Relaxed surfaces of CaSi4O9 (C2/m)

Miller indices refer to the conventional cell with roughly a = 21.2 Å, b = 7.6 Å, c = 4.7 Å, beta = 103.0°. A slab's termination, or an adsorbate's site, needn't be the most stable one. Unless it was free, the lattice is the bulk crystal's, which may come from another functional.

A (100) slab (4 Ca, 36 O and 16 Si atoms), relaxed in r2SCAN:
56
Lattice="4.6952 0 0 0 7.6069 0 0 0 34.5133" pbc="T T F"
Ca 4.03 0 7.887
O 2.395 1.453 7.924
O 2.395 6.154 7.924
O 1.32 3.803 8.73
Si 1.749 2.285 9.091
Si 1.749 5.322 9.091
O 0.332 1.535 9.56
O 0.332 6.072 9.56
O 2.675 2.355 10.446
O 2.675 5.252 10.446
Si 4.003 1.551 10.834
Si 4.003 6.056 10.834
O 3.595 0 11.069
O 4.691 2.164 12.157
O 4.691 5.443 12.157
O 1.114 0 13.173
Si 0.706 1.534 13.461
Si 0.706 6.073 13.461
O 2.046 2.334 13.825
O 2.046 5.272 13.825
O 4.387 1.521 14.743
O 4.387 6.086 14.743
Si 2.978 2.258 15.169
Si 2.978 5.348 15.169
O 3.337 3.803 15.577
O 2.267 1.574 16.393
O 2.267 6.033 16.393
Ca 0.648 0 16.799
Ca 1.768 3.803 17.714
O 0.149 2.229 18.12
O 0.149 5.378 18.12
O 3.774 0 18.936
Si 4.133 1.545 19.344
Si 4.133 6.062 19.344
O 2.725 2.282 19.77
O 2.725 5.325 19.77
O 0.37 1.469 20.688
O 0.37 6.138 20.688
Si 1.71 2.27 21.052
Si 1.71 5.337 21.052
O 1.302 3.803 21.34
O 2.42 1.64 22.356
O 2.42 5.967 22.356
O 3.516 3.803 23.444
Si 3.108 2.252 23.679
Si 3.108 5.355 23.679
O 4.436 1.448 24.067
O 4.436 6.159 24.067
O 2.084 2.269 24.953
O 2.084 5.338 24.953
Si 0.667 1.518 25.423
Si 0.667 6.089 25.423
O 1.096 0 25.783
O 0.022 2.351 26.59
Ca 3.082 3.803 26.627
O 0.022 5.256 26.59
